Relaxed crystal structures

GaOCl (Cmcm), relaxed in r2SCAN+rVV10:
{"group": "Cmcm", "cell": {"a": 3.24, "b": 16.644, "c": 3.726}, "sites": [["Ga", "4c", 0, 0.304, 0.25], ["O", "4c", 0, 0.7264, 0.25], ["Cl", "4c", 0, 0.9052, 0.25]]}
